Relaxed surfaces of Sr6Fe4PbO10Br4Cl2 (P-4m2)

Miller indices refer to the conventional cell with roughly a = 5.6 Å, c = 16.6 Å. A slab's termination, or an adsorbate's site, needn't be the most stable one. Unless it was free, the lattice is the bulk crystal's, which may come from another functional.

A (001) slab (4 Br, 2 Cl, 4 Fe, 10 O, 1 Pb and 6 Sr atoms), relaxed in r2SCAN with the first 12 atoms held:
27
Lattice="5.5804 0 0 0 5.5804 0 0 0 29.4586" pbc="T T F"
Sr 2.79 0 12.918
Sr 0 2.79 12.868
O 1.39 1.394 14.485
O 4.191 1.394 14.485
O 1.39 4.186 14.485
O 4.191 4.186 14.485
Fe 2.79 2.79 14.737
Fe 0 0 14.751
O 0 0 16.611
Sr 2.79 0 16.636
Sr 0 2.79 16.586
O 2.79 2.79 16.611
Pb 0 0 8.494
Cl 2.79 0 8.874
Cl 0 2.79 8.934
Br 0 0 11.475
Br 2.79 2.79 11.558
Fe 0 0 18.479
Fe 2.79 2.79 18.478
O 1.397 1.393 18.737
O 4.184 1.393 18.737
O 1.397 4.187 18.737
O 4.184 4.187 18.737
Sr 2.79 0 20.331
Sr 0 2.79 20.32
Br 0 0 21.768
Br 2.79 2.79 21.768
